Relaxed structures from a DFT study of gaseous RhF2; name: rhodium difluoride

They can include metastable forms and fragments. An ion may have rearranged or come apart. Learned potentials proposed many of the starting structures.

The neutral form of RhF2 (2 F and 1 Rh atoms, quartet), relaxed in ωB97X-D3(BJ):
3
pbc="F F F"
Rh 0 0 0
F 1.728 -0.16 0.635
F -1.728 0.16 -0.635

The cation of RhF2 (2 F and 1 Rh atoms, charge +1, triplet), relaxed in ωB97X-D3(BJ):
3
pbc="F F F"
Rh 0 0.001 -0.001
F 1.647 -0.163 0.584
F -1.647 0.162 -0.584

The anion of RhF2 (2 F and 1 Rh atoms, charge -1, triplet), relaxed in ωB97X-D3(BJ):
3
pbc="F F F"
Rh 0 0 0
F 1.669 0.792 -0.628
F -1.669 -0.792 0.627
